Relaxed crystal structures

Ti3ZnN (Pm-3m), relaxed in r2SCAN:
{"group": "Pm-3m", "cell": {"a": 4.086}, "sites": [["Ti", "3c", 0, 0.5, 0.5], ["Zn", "1a", 0, 0, 0], ["N", "1b", 0.5, 0.5, 0.5]]}

Hf3ZrN (Cm), relaxed in r2SCAN:
{"group": "Cm", "cell": {"a": 10.359, "b": 6.42, "c": 5.659, "beta": 90.04}, "sites": [["Hf", "2a", 0, 0, 0], ["Hf", "2a", 0.2444, 0, 0.6499], ["Hf", "4b", 0.2459, 0.2452, 0.1738], ["Hf", "4b", 0.4952, 0.2498, 0.4786], ["Zr", "2a", 0.4918, 0, 0.9968], ["Zr", "2a", 0.7466, 0, 0.6806], ["N", "2a", 0.1145, 0, 0.3294], ["N", "2a", 0.3757, 0, 0.3321]]}

Hf3ZrN (Pm), relaxed in r2SCAN:
{"group": "Pm", "cell": {"a": 5.655, "b": 3.214, "c": 5.153, "beta": 89.89}, "sites": [["Zr", "1a", 0.3333, 0, 0.25], ["Hf", "1b", 0.8475, 0.5, 0.2346], ["Hf", "1a", 0.6756, 0, 0.7329], ["Hf", "1b", 0.1598, 0.5, 0.7464], ["N", "1a", 0.0028, 0, -0.0115]]}
